Relaxed structures from a DFT study of O3 adsorbed on amorphous SiO2 with 4.1 Si-CH3 per nm²

They can include metastable forms and reference structures, such as a clean host or a free molecule. Learned potentials proposed many of the starting structures, and made any amorphous part.

A slab (C6H24O57Si29), relaxed in r2SCAN+rVV10 with the first 34 atoms held:
116
Lattice="12.0481 0 0 -0.1842 12.0409 0 0 0 28" pbc="T T F"
H 6.495 8.504 5
H 1.397 2.37 5.221
H 5.891 4.253 5.189
H 11.44 11.547 5.236
O 0.269 11.591 5.618
O 0.771 2.226 5.933
O 8.161 3.645 6.092
H 10.633 4.226 6.212
Si 6.606 3.958 6.436
Si 6.571 8.685 6.449
Si 0.771 0.764 6.654
O 7.192 10.182 6.744
H 2.94 4.14 6.884
Si 9.444 3.98 7.027
O 5.941 2.668 7.147
O 7.549 7.546 7.092
O 5.076 8.57 7.086
O 2.237 0.405 7.21
O 6.488 5.182 7.481
O 9.145 0.083 7.704
O 11.695 0.874 7.784
O 9.067 5.368 7.81
O 3.884 10.753 7.875
O 9.703 2.679 7.951
Si 7.654 6.183 7.968
Si 7.948 10.878 8
Si 3.326 0.06 8.346
Si 10.2 1.178 8.301
Si 4.285 9.267 8.312
O 8.806 9.659 8.647
O 2.967 8.441 8.835
O 6.863 11.426 9.101
O 5.329 9.28 9.562
O 2.308 11.819 9.685
Si 2.999 4.308 8.333
O 2.986 5.902 8.477
O 4.466 1.168 8.661
Si 5.357 2.52 8.667
O 4.374 3.754 8.971
O 1.785 3.629 9.174
O 7.33 6.453 9.528
Si 2.851 7.03 9.595
O 6.515 2.626 9.816
O 10.334 1.085 9.901
Si 9.221 9.482 10.204
O 1.426 6.81 10.342
O 10.702 10.037 10.438
O 11.704 3.278 10.578
O 4.148 7.03 10.582
Si 1.274 3.338 10.684
O 9.041 7.972 10.716
Si 7.105 11.456 10.711
O 9.018 3.142 10.821
Si 10.44 2.333 10.931
Si 4.983 8.397 10.917
Si 7.573 2.409 11.028
Si 7.703 7.083 10.966
Si 2.021 0.315 11.13
O 7.923 0.841 11.065
O 8.204 10.357 11.093
O 1.951 1.949 11.218
O 0.338 11.844 11.353
O 6.425 7.958 11.514
O 1.653 4.588 11.691
Si 11.46 10.596 11.748
O 5.884 11.225 11.745
Si 1.175 6.155 11.811
O 3.973 9.252 11.85
O 4.45 3.545 11.873
O 8.067 5.987 12.073
O 0.341 9.348 12.188
O 2.795 11.67 12.248
O 10.741 1.765 12.401
O 11.724 6.206 12.442
O 7.07 2.721 12.548
O 1.96 7.198 12.803
Si 3.385 10.311 12.931
O 10.422 11.183 12.865
O 4.057 3.103 12.979
H 10.409 4.32 13.157
H 8.939 3.439 13.293
Si 1.17 8.547 13.326
Si 5.996 11.195 13.406
Si 10.334 0.644 13.5
Si 8.575 5.835 13.626
C 9.494 4.239 13.746
H 7.092 9.074 13.718
H 8.312 10.336 13.703
O 8.771 0.951 13.847
O 6.213 0.68 13.927
Si 7.371 1.801 13.903
O 2.269 9.586 13.862
O 4.564 10.67 13.946
O 4.204 3.84 13.992
Si 11.329 6.649 14.004
O 9.735 6.951 14.004
C 7.312 10.09 14.047
O 0.065 8.043 14.388
H 6.308 5.409 14.462
H 6.74 7.108 14.612
C 7.118 6.09 14.729
H 0.376 0.709 14.768
H 9.766 3.966 14.763
H -0.039 4.392 14.835
C 11.364 0.821 15.01
H 7.293 10.108 15.14
C -0.076 5.409 15.222
H 11.223 1.798 15.475
C 7.169 2.728 15.477
H 6.157 3.134 15.531
H 0.94 5.705 15.493
H 11.11 0.055 15.745
H 7.872 3.533 15.657
H 7.363 5.947 15.783
H 11.38 5.405 16.14
H 7.267 1.997 16.284

A slab (C6H24O57Si29), relaxed in r2SCAN+rVV10 with the first 34 atoms held:
116
Lattice="12.0481 0 0 -0.1842 12.0409 0 0 0 28" pbc="T T F"
H 6.495 8.504 5
H 1.397 2.37 5.221
H 5.891 4.253 5.189
H 11.44 11.547 5.236
O 0.269 11.591 5.618
O 0.771 2.226 5.933
O 8.161 3.645 6.092
H 10.633 4.226 6.212
Si 6.606 3.958 6.436
Si 6.571 8.685 6.449
Si 0.771 0.764 6.654
O 7.192 10.182 6.744
H 2.94 4.14 6.884
Si 9.444 3.98 7.027
O 5.941 2.668 7.147
O 7.549 7.546 7.092
O 5.076 8.57 7.086
O 2.237 0.405 7.21
O 6.488 5.182 7.481
O 9.145 0.083 7.704
O 11.695 0.874 7.784
O 9.067 5.368 7.81
O 3.884 10.753 7.875
O 9.703 2.679 7.951
Si 7.654 6.183 7.968
Si 7.948 10.878 8
Si 3.326 0.06 8.346
Si 10.2 1.178 8.301
Si 4.285 9.267 8.312
O 8.806 9.659 8.647
O 2.967 8.441 8.835
O 6.863 11.426 9.101
O 5.329 9.28 9.562
O 2.308 11.819 9.685
Si 2.999 4.309 8.334
O 3.003 5.903 8.475
O 4.47 1.163 8.659
Si 5.356 2.518 8.665
O 4.363 3.741 8.987
O 1.774 3.644 9.168
O 7.332 6.456 9.527
Si 2.855 7.03 9.594
O 6.514 2.625 9.812
O 10.337 1.087 9.901
Si 9.223 9.488 10.204
O 1.429 6.802 10.337
O 10.701 10.053 10.44
O 11.71 3.273 10.585
O 4.15 7.032 10.585
Si 1.279 3.344 10.682
O 9.046 7.976 10.715
Si 7.105 11.459 10.711
O 9.019 3.145 10.816
Si 10.44 2.334 10.933
Si 4.985 8.4 10.918
Si 7.574 2.411 11.022
Si 7.709 7.088 10.964
Si 2.025 0.32 11.129
O 7.926 0.843 11.06
O 8.201 10.356 11.093
O 1.981 1.958 11.2
O 0.338 11.863 11.358
O 6.428 7.96 11.514
O 1.666 4.587 11.69
O 5.884 11.232 11.745
Si 1.18 6.153 11.81
Si 11.456 10.614 11.752
O 3.977 9.255 11.852
O 8.072 5.99 12.069
O 0.335 9.365 12.193
O 2.798 11.672 12.245
O 10.733 1.773 12.407
O 11.729 6.2 12.441
O 7.054 2.73 12.531
O 1.959 7.208 12.794
Si 3.384 10.313 12.932
O 10.412 11.198 12.865
H 10.404 4.315 13.165
H 8.93 3.44 13.292
Si 1.166 8.553 13.323
Si 5.992 11.205 13.407
Si 10.315 0.657 13.506
Si 8.576 5.838 13.623
O 3.447 2.614 13.676
C 9.486 4.239 13.749
H 7.093 9.088 13.723
H 8.311 10.352 13.704
O 8.751 0.97 13.843
O 6.196 0.691 13.926
Si 7.346 1.82 13.89
O 4.024 3.714 13.868
O 2.269 9.588 13.861
O 4.563 10.673 13.947
Si 11.333 6.644 14.003
O 9.739 6.949 14.001
C 7.311 10.106 14.05
O 2.322 2.44 14.21
H 6.304 5.419 14.442
O 0.066 8.04 14.385
H 6.736 7.12 14.591
C 7.111 6.102 14.715
H 0.344 0.676 14.794
H 9.752 3.964 14.767
H -0.037 4.386 14.833
C 11.334 0.823 15.024
H 7.294 10.125 15.142
C -0.074 5.403 15.22
H 11.22 1.811 15.475
C 7.131 2.756 15.457
H 6.131 3.192 15.481
H 0.943 5.694 15.488
H 7.85 3.543 15.653
H 11.047 0.075 15.765
H 7.345 5.961 15.771
H 11.384 5.401 16.139
H 7.188 2.027 16.27

A slab (C6H24O57Si29), relaxed in r2SCAN+rVV10 with the first 34 atoms held:
116
Lattice="12.0481 0 0 -0.1842 12.0409 0 0 0 28" pbc="T T F"
H 6.495 8.504 5
H 1.397 2.37 5.221
H 5.891 4.253 5.189
H 11.44 11.547 5.236
O 0.269 11.591 5.618
O 0.771 2.226 5.933
O 8.161 3.645 6.092
H 10.633 4.226 6.212
Si 6.606 3.958 6.436
Si 6.571 8.685 6.449
Si 0.771 0.764 6.654
O 7.192 10.182 6.744
H 2.94 4.14 6.884
Si 9.444 3.98 7.027
O 5.941 2.668 7.147
O 7.549 7.546 7.092
O 5.076 8.57 7.086
O 2.237 0.405 7.21
O 6.488 5.182 7.481
O 9.145 0.083 7.704
O 11.695 0.874 7.784
O 9.067 5.368 7.81
O 3.884 10.753 7.875
O 9.703 2.679 7.951
Si 7.654 6.183 7.968
Si 7.948 10.878 8
Si 3.326 0.06 8.346
Si 10.2 1.178 8.301
Si 4.285 9.267 8.312
O 8.806 9.659 8.647
O 2.967 8.441 8.835
O 6.863 11.426 9.101
O 5.329 9.28 9.562
O 2.308 11.819 9.685
Si 3.006 4.311 8.331
O 3.024 5.906 8.46
O 4.47 1.163 8.658
Si 5.359 2.515 8.665
O 4.365 3.737 8.99
O 1.778 3.655 9.172
O 7.332 6.457 9.527
Si 2.858 7.024 9.584
O 6.519 2.623 9.807
O 10.343 1.094 9.902
Si 9.225 9.487 10.204
O 1.426 6.764 10.309
O 10.704 10.053 10.44
O 11.712 3.283 10.591
O 4.147 7.03 10.583
Si 1.282 3.341 10.68
O 9.046 7.976 10.717
Si 7.106 11.457 10.711
O 9.018 3.144 10.823
Si 10.441 2.339 10.938
Si 4.982 8.401 10.918
Si 7.572 2.409 11.024
Si 7.705 7.09 10.964
Si 2.032 0.319 11.133
O 7.929 0.842 11.057
O 8.205 10.357 11.092
O 1.98 1.96 11.21
O 0.345 11.86 11.363
O 6.425 7.962 11.512
O 1.681 4.582 11.702
O 5.888 11.224 11.744
Si 1.19 6.158 11.803
O 3.972 9.258 11.844
Si 11.451 10.62 11.755
O 8.062 5.991 12.071
O 0.313 9.367 12.216
O 2.806 11.673 12.246
O 10.745 1.78 12.412
O 11.736 6.197 12.431
O 7.036 2.727 12.525
O 1.979 7.243 12.732
Si 3.393 10.315 12.933
O 10.403 11.21 12.859
H 10.373 4.316 13.149
H 8.896 3.443 13.301
Si 1.183 8.555 13.315
Si 6.003 11.195 13.408
Si 10.306 0.665 13.508
H 2.603 3.829 13.451
Si 8.557 5.835 13.628
C 9.466 4.237 13.748
H 7.12 9.083 13.708
H 8.327 10.357 13.709
O 8.744 0.986 13.833
O 6.201 0.678 13.924
Si 7.331 1.822 13.891
O 2.271 9.596 13.86
O 4.577 10.653 13.947
H 0.476 3.477 13.994
Si 11.306 6.676 13.956
O 9.725 6.96 13.99
C 7.327 10.1 14.046
O 2.509 3.622 14.391
O 0.104 7.996 14.381
H 6.291 5.44 14.484
H 6.733 7.141 14.591
C 1.197 3.846 14.735
C 7.106 6.123 14.728
H 0.326 0.738 14.823
H 9.76 3.973 14.761
O 1.054 5.277 14.834
C 11.305 0.812 15.041
O 11.662 5.497 15.067
H 7.302 10.108 15.138
H 11.12 1.762 15.545
C 7.104 2.761 15.452
H 6.084 3.15 15.486
H 7.794 3.578 15.634
H 11.054 0.007 15.735
H 1.01 3.405 15.717
H 7.356 6.001 15.783
H 7.2 2.042 16.27
